Relaxed structures: amorphous SiO2/HfO2 with an oxide layer of 50% Ac and 50% Tm

Each slab has the added oxide between SiO2 below and HfO2 above. Learned potentials melted, quenched and relaxed it. DFT then relaxed only its middle, for up to 12 steps.

A slab (Ac4Hf24O108Si24Tm4), relaxed in r2SCAN:
164
Lattice="10.5 0 0 0 10.5 0 0 0 29" pbc="T T F"
O 4.016 4.548 5.158
O 9.2 5.596 5.23
O 5.059 8.904 5.239
O 1.372 5.433 5.277
O 3.246 7.139 5.338
O 6.581 5.103 5.364
O 7.426 7.683 5.403
O 5.934 2.507 5.522
O 7.062 10.428 5.476
O 8.515 2.015 5.625
O 2.529 9.743 5.616
Si 2.9 5.617 5.745
O 0.161 3.307 5.798
Si 5.436 4.038 5.83
Si 7.759 6.128 5.812
O 0.315 0.647 5.928
Si 3.629 8.592 5.909
Si 6.535 8.962 5.905
Si 0.003 4.905 5.951
Si 7.073 1.446 6.056
Si 9.963 1.967 6.328
Si 1.467 10.311 6.701
O 5.168 4.098 7.445
O 2.956 5.472 7.371
O 7.894 6.068 7.423
O 0.84 8.974 7.42
O 10.377 5.223 7.55
O 3.792 8.636 7.545
O 6.391 8.9 7.544
O 7.075 1.338 7.674
O 2.117 0.875 7.775
O 9.82 1.981 7.948
O 5.305 6.587 7.904
Si 4.356 5.309 8.169
O 4.625 1.343 8.254
Si 5.158 8.145 8.287
Si 9.157 5.873 8.403
O 9.679 7.467 8.809
Si 6.077 1.125 8.908
Si 0.103 8.784 8.869
Si 3.167 1.234 8.97
O 10.054 10.288 9.308
Si 9.957 1.426 9.434
O 3.197 2.67 9.722
O 8.759 5.14 9.729
O 4.11 5.154 9.797
O 4.938 8.187 9.833
O 6.354 10.274 9.752
O 6.189 2.235 10.101
O 1.233 8.545 10.052
O 2.938 0.157 10.211
O 0.601 2.279 10.213
O 8.692 1.829 10.32
Si 3.441 3.926 10.683
Si 1.936 9.629 11.013
O 1.961 4.408 11.131
O 7.842 8.422 11.075
Si 7.37 1.874 11.163
Si 6.791 9.583 11.198
Si 0.768 3.32 11.497
Tm 4.453 7.245 11.577
Ac 8.323 6.204 11.764
O 7.274 0.475 11.978
O 4.461 3.748 11.958
O 0.889 10.408 11.983
O 2.822 8.808 12.124
O 9.984 3.996 12.156
O 5.563 9.092 12.204
O 7.14 3.064 12.266
O 1.545 2.374 12.592
O 5.902 6.181 12.648
Si 5.614 3.094 12.944
Tm 4.193 10.391 13.141
Si 1.042 0.985 13.23
O 3.313 6.456 13.275
O 5.115 1.668 13.411
O 10.015 7.351 13.533
Tm 1.59 7.635 13.834
O 10.146 1.109 13.997
O 2.325 0.482 14.13
O 5.937 3.902 14.298
Hf 4.812 5.632 14.3
Ac 8.987 3.439 14.449
O 8.2 5.735 14.361
Si 9.009 7.041 14.809
O 7.955 8.359 14.964
O 0.643 3.932 15.179
O 4.506 9.761 15.166
O 3.682 4.306 15.429
O 1.119 9.021 15.452
O 2.045 6.644 15.666
O 5.369 6.827 15.74
Hf 6.083 8.569 15.722
Ac 9.384 10.379 15.961
O 7.858 1.895 16.187
Hf 1.935 4.744 16.241
O 9.838 6.864 16.169
Hf 2.573 10.298 16.155
O 1.136 1.09 16.64
Ac 4.977 2.537 16.642
Hf 0.974 7.596 17.163
O 6.597 9.2 17.432
O 2.553 8.841 17.613
O 2.637 3.436 17.749
O 6.549 3.909 17.724
O 3.628 0.628 17.757
O 9.863 3.562 17.804
O 10.115 8.956 17.79
Hf 8.043 2.504 18.14
O 1.321 5.844 18.177
Hf 0.899 2.284 18.293
O 9.511 1.063 18.434
O 6.584 1.222 18.735
O 4.553 5.94 18.993
O 7.942 6.148 19.169
Tm 9.769 5.1 19.347
Hf 2.896 9.922 19.321
Hf 6.479 9.883 19.32
Hf 3.09 4.693 19.426
Hf 6.359 5.068 19.387
O 1.331 0.765 19.521
Hf 10.111 9.943 19.487
O 4.62 3.536 19.898
O 1.178 3.649 19.896
O 8.129 3.6 19.897
O 1.249 8.736 19.92
O 4.686 9.133 19.862
O 8.239 9.171 19.909
O 2.937 4.83 21.537
O 6.439 4.831 21.537
O 9.937 4.83 21.536
O 2.936 10.082 21.549
O 6.439 10.081 21.547
O 9.935 10.082 21.552
O 2.938 2.301 21.736
O 6.435 2.302 21.737
O 9.936 2.303 21.738
O 2.937 7.556 21.741
O 6.436 7.555 21.74
O 9.937 7.555 21.742
Hf 1.187 3.416 22.018
Hf 4.686 3.415 22.02
Hf 8.185 3.417 22.019
Hf 1.187 8.669 22.034
Hf 4.688 8.668 22.031
Hf 8.187 8.669 22.032
Hf 2.937 0.832 23.131
Hf 6.436 0.83 23.13
Hf 9.935 0.834 23.132
Hf 2.936 6.077 23.123
Hf 6.436 6.078 23.123
Hf 9.936 6.076 23.123
O 1.187 1.978 23.548
O 8.184 1.978 23.549
O 1.186 4.782 23.493
O 4.688 4.781 23.494
O 8.189 4.783 23.493
O 1.188 10.036 23.508
O 4.691 10.034 23.505
O 8.185 10.035 23.508
O 4.685 1.976 23.551
O 1.187 7.222 23.552
O 4.685 7.222 23.553
O 8.184 7.223 23.552

A slab (Ac4Hf24O108Si24Tm4), relaxed in r2SCAN:
164
Lattice="10.5 0 0 0 10.5 0 0 0 30" pbc="T T F"
O 6.726 3.791 5.413
O 4.233 2.712 5.483
O 1.91 1.123 5.873
O 9.252 4.657 5.91
Si 5.255 3.833 6.098
O 4.84 5.424 6.077
O 0.233 6.815 6.226
O 0.331 9.541 6.248
Si 3.357 1.663 6.399
Si 7.985 3.82 6.441
O 4.16 0.255 6.627
O 8.543 8.26 6.702
O 8.288 2.269 6.76
Si 10.364 5.351 6.865
Si 10.164 8.204 6.862
Si 1.011 0.326 6.974
O 1.026 4.237 7.008
O 6.202 9.382 7.101
O 4.175 7.852 7.233
Si 4.406 6.244 7.443
Si 4.647 9.438 7.48
O 10.489 1.35 7.68
O 2.946 2.609 7.681
O 5.408 3.419 7.695
O 7.623 4.59 7.832
O 3.037 5.492 7.834
Si 7.622 9.087 7.755
Si 8.918 1.454 7.998
Si 2.288 4.052 8.009
O 8.337 10.475 8.092
O 1.908 10.267 8.198
O 9.9 5.67 8.397
O 10.433 8.205 8.476
Si 6.268 4.406 8.684
O 5.475 5.844 8.652
O 4.267 9.809 9.021
O 7.386 8.302 9.14
Si 2.908 0.101 9.449
O 8.599 2.178 9.396
Si 10.288 6.881 9.403
O 2.046 3.833 9.624
O 3.413 1.567 9.917
O 6.467 3.706 10.122
O 1.22 6.805 10.123
Si 7.457 2.372 10.535
O 9.185 7.051 10.579
Si 7.619 7.665 10.636
Si 2.741 2.815 10.717
O 1.932 10.198 10.679
O 6.633 1.062 10.846
O 6.557 6.602 11.128
Si 1.837 6.75 11.62
O 1.532 2.123 11.659
O 3.249 6.095 11.683
O 8.237 2.968 11.839
O 3.714 3.525 11.762
O 7.922 8.768 11.825
Si 1.384 0.529 11.952
Tm 5.151 5.236 12.009
O 4.451 9.421 12.188
O 1.925 8.287 12.259
Tm 6.379 10.181 12.459
O 10.479 10.46 12.485
O 0.68 6.177 12.602
Tm 10.041 8.283 12.595
Si 3.147 9.125 13.022
O 2.325 0.08 13.297
Si 7.488 2.973 13.273
O 6.38 4.123 13.394
O 6.903 1.48 13.549
Ac 2.02 4.41 13.878
O 4.381 5.792 14.095
O 3.438 8.398 14.426
O 8.494 3.261 14.51
O 0.602 2.305 14.61
O 10.432 8.623 14.566
Hf 0.472 0.115 14.787
O 6.508 9.605 14.788
Si 3.678 6.91 15.086
O 9.177 0.537 15.187
O 0.005 4.747 15.248
Si 9.936 3.235 15.311
Hf 7.298 0.728 15.482
O 2.246 6.282 15.472
Ac 6.278 4.943 15.91
O 6.019 2.235 16.053
O 7.739 6.923 16.208
O 4.731 7.091 16.306
Ac 10.359 6.951 16.501
O 1.355 10.285 16.477
O 4.099 0.412 16.735
Tm 6.408 8.415 16.743
O 9.51 2.821 16.786
O 3.705 3.179 16.806
Si 4.7 1.885 16.913
O 7.425 10.35 17.315
Hf 2.695 9.855 17.829
O 7.442 4.436 17.907
O 2.007 7.96 17.966
O 5.095 2.02 18.51
O 4.776 5.364 18.524
O 9.905 8.636 18.541
Hf 8.989 3.422 18.584
O 9.993 5.198 18.587
O 4.413 8.755 18.559
O 9.561 1.375 18.896
Hf 3.599 3.608 18.86
Hf 8.538 10.037 18.943
O 2.256 5.109 18.995
Hf 3.437 6.863 19
O 7.1 8.235 19.017
O 2.079 2.412 19.307
O 1.735 10.262 19.555
Ac 6.768 5.553 19.96
O 7.494 3.084 20.088
Hf 0.625 8.572 20.144
O 7.092 0.07 20.23
Hf 0.607 1.491 20.182
Hf 0.632 5.355 20.207
Hf 5.634 8.998 20.193
Hf 6 1.81 20.307
O 1.973 7.075 20.449
O 10.235 3.454 20.566
O 4.758 7.123 20.626
O 4.599 0.123 20.733
O 4.627 3.402 20.659
O 9.88 6.915 20.722
O 9.915 10.229 20.735
O 0.612 1.716 22.344
O 5.862 1.719 22.343
O 0.61 5.206 22.345
O 5.861 5.209 22.345
O 0.608 8.707 22.341
O 5.858 8.712 22.34
O 3.335 1.709 22.544
O 8.583 1.71 22.538
O 3.332 5.207 22.544
O 8.582 5.209 22.541
O 3.33 8.705 22.538
O 8.581 8.71 22.532
Hf 4.449 3.459 22.831
Hf 9.699 3.459 22.828
Hf 4.444 6.957 22.827
Hf 9.695 6.959 22.824
Hf 4.444 10.457 22.825
Hf 9.696 10.46 22.823
Hf 1.86 1.706 23.931
Hf 7.11 1.708 23.927
Hf 1.858 5.204 23.932
Hf 7.11 5.209 23.93
Hf 1.857 8.703 23.928
Hf 7.109 8.709 23.923
O 0.565 3.459 24.305
O 5.816 3.462 24.306
O 0.561 6.956 24.3
O 5.814 6.963 24.298
O 8.255 6.962 24.349
O 0.562 10.46 24.297
O 5.813 10.462 24.297
O 8.254 10.457 24.348
O 3.008 3.454 24.357
O 8.258 3.457 24.351
O 3.003 6.956 24.355
O 3.002 10.451 24.35

A slab (Ac4Hf24O108Si24Tm4), relaxed in r2SCAN:
164
Lattice="10.5 0 0 0 10.5 0 0 0 30" pbc="T T F"
O 2.177 1.953 5.288
O 4.917 3.121 5.551
O 10.025 1.533 5.707
O 7.594 2.522 5.803
O 1.139 9.95 5.808
O 7.888 10.375 5.936
Si 1.027 1.058 6.067
Si 3.613 2.255 6.061
O 4.228 0.771 6.235
O 7.317 7.693 6.333
Si 8.544 1.323 6.351
Si 6.32 3.353 6.388
O 6.665 4.953 6.395
O 0.892 7.412 6.547
O 9.104 5.886 6.668
O 3.289 8.769 6.686
O 0.946 4.78 6.889
Si 1.653 8.799 6.856
Si 7.343 9.203 6.936
Si 7.544 6.204 6.975
Si 0.102 6.146 7.197
Si 4.272 9.977 7.205
O 5.803 9.532 7.327
O 3.107 3.1 7.362
O 1.308 1.248 7.672
O 6.145 2.661 7.866
Si 2.081 4.221 7.897
O 8.712 1.345 7.996
O 8.376 9.32 8.216
O 3.034 5.487 8.252
O 1.35 9.315 8.397
O 3.615 0.023 8.59
O 7.179 6.339 8.554
Si 2.012 0.276 8.784
O 10.498 6.438 8.777
Si 8.544 0.18 9.12
O 1.462 3.644 9.279
O 5.166 4.704 9.323
Si 5.868 3.239 9.406
Si 3.958 5.752 9.544
O 4.196 7.266 9.903
O 6.711 8.247 9.966
O 7.167 0.198 10.07
O 7.352 3.573 10.137
Si 7.343 6.802 10.061
O 1.701 0.829 10.244
O 5.054 2.268 10.35
O 9.588 0.354 10.361
Si 10.492 6.55 10.37
Si 1.749 4.249 10.749
O 8.877 6.773 10.662
O 2.99 5.258 10.806
Si 6.537 9.463 10.956
O 0.403 5.103 11.089
O 6.57 6.014 11.216
O 0.774 7.624 11.24
O 5.082 9.729 11.549
Si 1.677 1.476 11.724
O 2.193 3.039 11.748
Si 7.596 3.521 11.737
Si 9.29 0.99 11.836
Ac 3.182 8.007 11.94
O 7.976 1.936 12.049
O 0.125 1.854 12.202
O 7.454 8.979 12.27
O 8.761 4.317 12.491
Ac 4.872 1.447 12.563
O 6.161 3.899 12.558
Si 5.931 5.624 12.645
O 2.573 0.571 12.652
O 4.46 6.116 12.945
O 9.255 10.493 13.09
Ac 9.198 6.685 13.281
Si 7.931 9.719 13.66
O 6.931 6.032 13.826
Tm 9.92 3.398 14.185
O 6.797 0.152 14.253
O 2.169 8.058 14.498
O 0.265 5.306 14.582
O 8.57 8.628 14.669
O 4.989 1.918 14.971
O 4.412 9.236 15.24
O 8.226 3.306 15.466
Ac 5.767 4.126 15.508
Si 2.785 9.123 15.585
O 2.063 0.029 15.773
O 0.121 2.273 15.796
Tm 1.786 6.336 15.783
Hf 5.632 0.383 16.076
O 3.974 5.885 16.153
O 6.831 6.28 16.406
Hf 5.265 7.545 16.421
O 6.612 9.131 16.727
Tm 8.857 8.857 16.801
Hf 1.707 1.667 16.921
O 2.857 3.216 16.902
O 0.399 7.868 16.915
O 2.939 8.201 16.988
Hf 8.906 2.405 17.144
O 7.013 1.401 17.333
O 9.539 0.329 17.401
O 4.245 0.538 17.524
O 5.751 4.322 18.008
O 1.623 5.771 18.001
O 8.857 4.378 18.116
O 8.506 7.322 18.245
O 0.187 2.497 18.276
Hf 7.187 5.669 18.292
O 5.375 7.077 18.319
Tm 3.601 4.624 18.358
Hf 1.533 7.804 18.551
O 1.745 0.567 18.737
Hf 0.302 4.47 19.015
Hf 10.213 0.495 19.319
Hf 6.849 0.778 19.329
Hf 3.696 0.29 19.402
O 8.582 1.947 19.509
O 0.167 8.934 19.538
O 2.025 3.638 19.602
O 3.13 8.777 19.608
O 5.171 1.895 19.735
O 5.524 9.726 19.75
O 8.325 9.809 19.674
Hf 4.859 7.8 20.046
Hf 8.922 7.907 20.046
O 10.391 6.257 20.11
O 3.672 6.1 20.169
O 7.062 6.525 20.244
O 10.413 3.805 21.002
O 7.033 3.825 21.086
O 3.249 1.131 21.289
O 10.496 1.248 21.286
O 7.046 1.273 21.408
O 3.595 3.678 21.429
Hf 8.701 2.748 21.559
Hf 5.336 2.796 21.61
Hf 1.812 2.852 21.559
O 1.739 7.228 21.983
O 5.241 7.227 21.977
O 8.753 7.224 21.982
Hf 0.011 5.69 22.181
Hf 3.511 5.694 22.18
Hf 7.015 5.691 22.179
O 5.249 9.8 22.648
O 1.76 4.705 22.678
O 5.261 4.707 22.677
O 8.759 4.701 22.687
O 1.744 9.798 22.659
O 8.744 9.794 22.662
Hf 3.491 0.399 23.197
Hf 6.992 0.399 23.208
Hf 10.489 0.397 23.207
O 1.749 1.735 23.362
O 5.248 1.735 23.364
O 8.751 1.731 23.38
Hf 1.746 8.13 23.788
Hf 5.247 8.135 23.783
Hf 8.75 8.127 23.79
O 0.001 6.876 23.927
O 3.5 6.88 23.92
O 7 6.882 23.918
O 3.502 9.321 24.5
O 6.99 9.32 24.508
O 10.496 9.317 24.508

A slab (Ac4Hf24O108Si24Tm4), relaxed in r2SCAN:
164
Lattice="10.5 0 0 0 10.5 0 0 0 29" pbc="T T F"
O 7.251 0.693 5.03
O 4.544 0.043 5.114
O 0.292 7.362 5.061
O 9.718 9.804 5.146
O 1.915 9.595 5.186
O 3.735 7.748 5.255
O 5.562 2.706 5.504
O 0.119 4.393 5.479
Si 0.486 8.895 5.63
Si 3.477 9.357 5.636
Si 5.759 1.071 5.667
Si 8.717 0.44 5.762
O 9.642 1.796 5.761
O 4.323 5.068 5.761
Si 0.344 5.976 5.957
Si 3.5 6.407 6.217
Si 5.507 4.121 6.376
O 1.92 6.02 6.435
Si 10.071 3.192 6.473
O 6.832 5.11 6.508
O 9.479 6.137 6.887
O 8.721 3.647 7.238
O 8.28 10.356 7.234
O 5.866 0.78 7.263
O 0.529 8.757 7.265
O 3.595 9.379 7.264
Si 8.234 5.179 7.375
O 4.152 6.838 7.644
O 6.113 8.684 7.65
O 0.654 3.058 7.689
O 5.189 3.599 7.884
Si 6.819 10.139 7.917
Si 4.563 8.34 8.069
O 0.574 0.648 8.261
Si 0.458 9.596 8.637
O 7.988 5.502 8.927
Si 0.142 2.209 9.072
Si 5.285 2.992 9.348
O 4.034 1.987 9.475
O 6.779 2.426 9.511
O 7.1 10.388 9.497
O 9.247 1.484 9.614
O 4.624 8.347 9.653
O 9.966 3.802 9.853
O 0.067 8.938 9.977
Si 7.738 1.275 10.104
O 1.449 2.294 10.105
Si 8.885 4.982 10.2
Si 2.842 1.502 10.459
O 2.755 10.408 10.55
O 5.123 4.075 10.56
O 3.1 6.392 10.609
O 9.795 6.12 10.86
Si 4.318 7.351 10.894
Ac 1.536 4.829 11.227
O 7.695 4.611 11.286
O 5.657 6.465 11.438
Si 6.112 4.888 11.564
O 7.639 1.309 11.719
O 3.235 1.926 11.998
O 4.158 8.417 12.093
Ac 9.73 8.001 12.396
Hf 3.376 10.28 12.525
O 7.398 9.425 12.809
Si 6.943 0.458 12.926
O 5.316 0.663 12.943
O 1.389 0.034 13.107
O 5.932 4.331 13.095
O 0.919 6.224 13.084
O 2.827 4.343 13.343
O 8.065 6.724 13.607
Tm 4.293 2.891 13.7
Ac 5.811 7.973 14.008
O 3.52 9.337 14.252
O 7.466 1.099 14.379
Si 0.649 0.458 14.456
Tm 7.632 4.968 14.455
O 9.676 10.247 14.474
Hf 2.042 5.637 14.607
O 0.46 2 14.857
O 3.579 1.58 15.243
O 3.799 6.438 15.238
Si 8.423 0.256 15.435
O 0.889 7.299 15.44
O 6.308 6.024 15.74
O 1.386 10.119 15.718
O 9.215 4.537 15.799
O 4.562 4.017 15.867
O 7.767 9.4 15.974
Hf 3.642 10.197 15.984
O 1.468 4.322 16.054
O 5.257 9.093 16.13
Si 4.814 5.588 16.205
Si 1.147 8.6 16.366
Hf 10.34 2.999 16.518
O 8.907 1.283 16.662
O 2.696 8.499 16.919
Tm 10.141 6.192 16.998
Tm 3.145 2.857 17.068
O 10.412 8.577 17.367
Hf 6.584 9.126 17.636
O 1.134 1.979 17.695
O 6.348 0.59 17.785
O 3.409 0.758 17.829
O 4.537 5.923 17.818
O 10.406 4.409 18.308
O 8.502 6.515 18.289
O 1.448 6.621 18.362
O 8.227 3.117 18.837
Hf 3.21 7.814 18.762
O 8.135 9.551 18.813
Hf 8.199 1.138 18.859
O 5.061 2.889 18.863
O 4.883 8.983 18.874
O 2.793 3.887 19.013
Hf 1.613 0.689 19.166
Hf 4.95 0.926 19.324
O 1.895 9.209 19.309
Hf 8.422 4.965 19.536
Hf 4.724 4.709 19.591
Hf 1.356 5.081 19.582
O 10.132 0.725 19.842
Ac 9.93 8.49 19.773
O 6.537 5.526 20.065
O 6.733 1.024 20.244
O 3.236 6.197 20.18
O 3.141 1.139 20.283
O 10.081 5.972 20.321
O 4.878 4.728 21.849
O 1.38 9.98 21.848
O 4.877 9.976 21.849
O 8.375 9.979 21.846
O 1.379 4.729 21.851
O 8.375 4.73 21.852
O 1.379 2.006 22.044
O 4.877 2.003 22.044
O 8.377 2.006 22.043
O 1.377 7.255 22.042
O 4.877 7.252 22.043
O 8.377 7.254 22.043
Hf 3.127 0.889 22.335
Hf 6.627 0.889 22.334
Hf 10.127 0.892 22.33
Hf 3.126 6.138 22.332
Hf 6.626 6.138 22.334
Hf 10.126 6.14 22.335
Hf 1.379 3.475 23.434
Hf 4.878 3.474 23.432
Hf 8.377 3.474 23.434
Hf 1.378 8.725 23.43
Hf 4.878 8.722 23.433
Hf 8.377 8.725 23.43
O 3.128 4.766 23.805
O 6.625 4.766 23.806
O 10.127 4.768 23.807
O 3.127 10.015 23.806
O 6.628 10.016 23.805
O 10.126 10.018 23.8
O 3.127 2.325 23.861
O 6.628 2.325 23.86
O 10.127 2.327 23.858
O 3.126 7.574 23.857
O 6.627 7.575 23.859
O 10.127 7.578 23.858

A slab (Ac4Hf24O108Si24Tm4), relaxed in r2SCAN:
164
Lattice="10.5 0 0 0 10.5 0 0 0 29" pbc="T T F"
O 6.674 5.241 5.007
O 9.338 4.465 5.147
O 8.583 6.984 5.236
O 5.724 2.921 5.251
O 5.652 0.36 5.38
O 0.932 2.723 5.523
O 3.814 4.537 5.462
O 0.122 8.522 5.478
O 7.84 9.416 5.474
Si 8.158 5.497 5.636
O 5.369 8.294 5.627
O 1.144 0.239 5.721
Si 5.435 4.437 5.705
O 3.397 1.702 5.814
O 3.029 6.829 5.843
Si 9.041 8.372 5.892
Si 5.002 1.686 5.997
Si 6.322 9.556 6.04
Si 0.051 3.935 6.101
Si 1.845 1.586 6.223
O 1.177 5.092 6.323
Si 1.333 9.261 6.325
Si 2.759 5.348 6.424
O 2.973 9.179 6.368
Si 4.019 7.942 6.458
O 5.596 4.886 7.268
O 8.157 5.403 7.264
O 5.412 1.902 7.542
O 9.838 3.473 7.496
O 8.956 8.503 7.514
O 6.14 9.698 7.658
O 1.737 1.59 7.843
O 4.577 7.365 7.895
O 0.969 8.95 7.882
O 3.217 5.222 8.007
Si 8.679 4.283 8.314
Si 4.744 5.787 8.32
Si 9.995 9.21 8.527
O 9.903 0.354 8.576
O 7.448 3.324 8.772
Si 6.228 2.233 8.936
Si 0.866 0.997 9.117
Si 5.967 9.901 9.234
O 6.748 0.815 9.537
O 9.064 5.109 9.688
O 5.443 5.93 9.723
O 4.474 9.941 9.715
O 6.671 8.544 9.862
O 0.525 2.304 10.032
O 5.178 2.905 10.005
O 9.846 8.518 9.987
O 1.63 10.441 10.017
Si 6 7.272 10.566
O 1.711 7.412 10.645
Ac 2.365 4.949 10.88
Tm 3.062 9.282 11.044
Si 8.634 5.643 11.175
Si 0.268 7.909 11.166
O 7.242 6.508 11.334
Si 0.128 2.304 11.629
Si 4.833 2.978 11.618
O 4.831 7.544 11.621
O 9.896 6.586 11.717
O 3.276 2.466 11.793
O 9.126 1.882 11.933
O 0.539 3.856 11.956
O 4.613 4.565 11.965
O 8.464 4.557 12.326
O 0.547 8.921 12.423
O 1.054 1.42 12.612
O 5.847 2.242 12.598
O 3.248 10.482 12.718
Si 2.644 1.419 12.973
O 1.926 5.861 13.009
Tm 7.781 2.713 13.21
Tm 5.593 6.072 13.211
Tm 10.434 5.03 13.655
Si 0.522 9.057 14.067
O 2.841 2.111 14.441
O 6.488 4.493 14.413
Si 2.375 6.452 14.434
O 6.465 7.633 14.428
O 9.502 8.764 14.503
O 3.984 6.413 14.616
O 1.663 7.941 14.574
O 9.473 3.397 14.717
O 9.019 6.019 14.845
O 1.054 10.276 14.991
O 3.979 9.16 15.188
Hf 8.105 7.71 15.427
O 1.541 5.532 15.49
Hf 8.013 4.419 15.734
Ac 4.638 3.091 15.753
O 7.075 2.499 15.956
Hf 5.079 7.948 16.121
Ac 0.81 2.212 16.419
Hf 2.363 9.392 16.374
O 7.275 6.132 16.665
O 6.976 8.754 16.758
O 2.761 4.032 17.348
O 3.941 6.738 17.293
O 9.272 0.875 17.388
O 1.486 7.933 17.416
O 2.017 0.429 17.517
Hf 1.906 5.95 17.586
O 8.385 3.92 17.702
O 4.264 9.229 17.701
O 4.351 2.022 17.809
Hf 7.695 1.86 17.866
O 0.275 5.184 18.26
O 6.298 0.581 18.49
O 5.572 4.15 18.517
Hf 6.93 5.514 18.543
O 0.416 2.483 18.846
Hf 6.842 9.175 18.775
O 6.016 7.21 18.894
Hf 4.179 0.381 19.148
Hf 3.737 3.669 19.062
Hf 4.038 7.733 19.283
Ac 0.206 0.012 19.356
Hf 9.699 3.915 19.406
O 3.003 5.787 19.547
O 8.27 2.385 19.745
O 8.467 9.297 19.741
O 2.76 9.322 19.809
O 3.036 2.013 19.885
O 8.326 5.553 19.851
O 5.304 9.297 19.987
O 4.261 0.472 21.459
O 9.513 0.48 21.464
O 4.256 3.975 21.454
O 9.507 3.989 21.461
O 4.263 7.471 21.462
O 9.515 7.495 21.471
O 1.726 3.978 21.647
O 1.732 0.479 21.656
O 6.982 0.479 21.66
O 6.979 3.985 21.654
O 1.733 7.481 21.659
O 6.985 7.483 21.666
Hf 2.843 2.229 21.936
Hf 8.092 2.234 21.941
Hf 2.846 5.728 21.938
Hf 2.848 9.229 21.943
Hf 8.097 5.733 21.95
Hf 8.101 9.234 21.955
Hf 0.259 0.482 23.049
Hf 5.508 0.477 23.047
Hf 0.258 3.982 23.044
Hf 5.504 3.978 23.043
Hf 0.264 7.483 23.054
Hf 5.51 7.476 23.051
O 4.207 2.228 23.413
O 9.458 2.241 23.415
O 4.211 5.721 23.416
O 9.466 5.737 23.424
O 4.213 9.225 23.42
O 9.464 9.241 23.435
O 1.402 2.233 23.466
O 6.649 2.23 23.466
O 1.408 5.728 23.465
O 6.654 5.726 23.475
O 1.408 9.234 23.471
O 6.654 9.23 23.477

A slab (Ac4Hf24O108Si24Tm4), relaxed in r2SCAN:
164
Lattice="10.5 0 0 0 10.5 0 0 0 29" pbc="T T F"
O 9.456 5.36 5.034
O 4.896 7.964 5.03
O 6.75 5.894 5.056
O 4.37 0.25 5.33
O 0.571 7.324 5.33
O 1.628 4.806 5.416
O 2.514 9.02 5.431
O 4.18 5.397 5.488
Si 5.356 6.507 5.649
O 6.089 2.103 5.797
O 3.513 2.834 5.775
Si 0.357 5.767 5.769
Si 4.083 9.208 5.754
O 0.042 10.028 5.784
Si 8.049 5.33 5.861
Si 1.043 8.726 5.991
Si 4.574 1.642 6.148
Si 3.06 4.377 6.089
O 7.927 3.803 6.369
O 8.487 1.21 6.566
Si 7.349 2.369 6.777
Si 9.803 0.37 6.988
O 8.207 6.273 7.181
O 5.62 6.753 7.231
O 4.476 9.098 7.335
O 0.142 5.611 7.39
O 1.114 8.47 7.583
O 0.369 1.413 7.693
O 2.906 4.525 7.712
O 4.504 1.344 7.753
O 9.441 9.755 8.117
Si 4.758 7.742 8.169
O 6.78 2.412 8.314
Si 9.351 6.058 8.295
O 3.315 7.041 8.335
Si 0.017 8.71 8.741
Si 2.68 5.635 8.896
Si 1.227 1.556 9
Si 5.488 1.714 9.021
O 9.585 7.459 9.048
O 2.16 2.827 9.114
O 2.221 0.28 9.151
O 8.822 5.044 9.458
O 5.587 7.977 9.528
O 1.295 5.982 9.567
O 6.161 0.566 9.989
O 4.579 2.522 10.104
O 3.435 4.856 10.181
O 0.823 8.937 10.182
O 0.279 1.611 10.319
Si 3.163 3.271 10.298
Si 2.145 9.863 10.477
O 3.592 9.21 10.647
Si 4.928 8.363 10.934
Si 8.477 5.038 11.102
Si 6.567 0.332 11.546
O 7.13 4.355 11.634
O 8.628 6.626 11.585
Si 1.101 1.693 11.721
O 2.264 2.877 11.662
O 4.426 7.054 11.727
O 1.931 0.274 11.812
Ac 0.786 6.048 11.818
O 6.036 9.229 11.813
O 8.186 0.345 11.86
O 9.753 4.333 11.864
O 5.842 1.225 12.66
O 10.487 1.657 12.869
Si 9.242 0.623 13.132
Si 3.592 7.002 13.136
Tm 8.273 8.022 13.115
O 2.36 8.073 13.088
O 9.834 9.62 13.418
O 2.922 5.582 13.469
Ac 6.954 3.433 13.823
O 10.151 7.125 14.007
O 4.77 7.507 14.157
O 8.476 1.261 14.403
O 7.367 6.487 14.461
O 7.186 9.328 14.519
Ac 5.051 10.309 14.526
Hf 1.057 8.656 14.619
Si 5.863 6.651 15.088
O 5.297 5.149 15.248
O 2.675 9.957 15.176
O 5.517 2.122 15.563
O 8.579 3.989 15.63
Tm 9.295 6.067 15.647
O 2.073 2.488 15.662
Ac 2.919 4.681 15.791
O 0.231 10.094 15.838
O 1.636 7.286 15.943
Tm 8.542 10.121 15.918
Hf 1.828 0.758 16.437
O 5.748 7.645 16.373
O 8.829 7.988 16.488
O 10.449 4.842 17.208
Hf 9.245 3.241 17.342
O 7.143 0.588 17.431
O 3.825 0.903 17.488
Hf 5.592 2.121 17.486
O 10.498 1.624 17.627
O 3.706 6.202 17.822
O 7.347 6.154 17.935
Tm 2.118 7.781 17.974
O 7.242 3.272 18.083
O 4.564 3.62 18.317
Hf 5.468 7.34 18.274
O 1.706 9.924 18.288
O 0.164 7.135 18.419
Hf 8.755 7.726 18.423
O 4.059 8.711 18.813
O 9.265 9.628 18.789
O 1.851 4.043 19.03
O 6.893 8.612 19.045
Hf 3.585 0.084 19.293
Hf 0.193 0.518 19.3
O 9.257 3.957 19.298
Hf 0.329 5.291 19.303
Hf 7.377 0.038 19.356
Hf 7.398 4.849 19.424
Hf 3.549 4.922 19.423
O 5.497 0.956 19.692
O 5.518 5.993 19.863
O 2.081 6.453 19.932
O 2.01 1.205 19.978
O 8.895 1.273 19.96
O 8.852 6.328 19.98
O 0.229 5.145 21.549
O 0.229 10.394 21.549
O 3.736 5.145 21.551
O 7.23 5.142 21.553
O 3.739 10.394 21.55
O 7.23 10.393 21.553
O 0.228 2.418 21.742
O 3.731 2.42 21.743
O 7.228 2.417 21.749
O 0.231 7.669 21.741
O 3.733 7.669 21.745
O 7.231 7.668 21.747
Hf 1.981 1.305 22.033
Hf 5.48 1.302 22.038
Hf 8.978 1.303 22.035
Hf 1.981 6.555 22.033
Hf 5.482 6.553 22.037
Hf 8.98 6.554 22.035
Hf 0.23 3.889 23.131
Hf 3.731 3.889 23.133
Hf 7.23 3.888 23.136
Hf 0.232 9.139 23.131
Hf 3.734 9.139 23.134
Hf 7.233 9.138 23.136
O 1.979 5.181 23.503
O 5.48 5.179 23.51
O 8.979 5.181 23.507
O 1.982 10.431 23.501
O 5.481 10.429 23.512
O 8.981 10.431 23.508
O 1.979 2.741 23.557
O 5.478 2.738 23.563
O 8.981 2.74 23.56
O 1.982 7.991 23.558
O 5.482 7.988 23.562
O 8.984 7.99 23.559
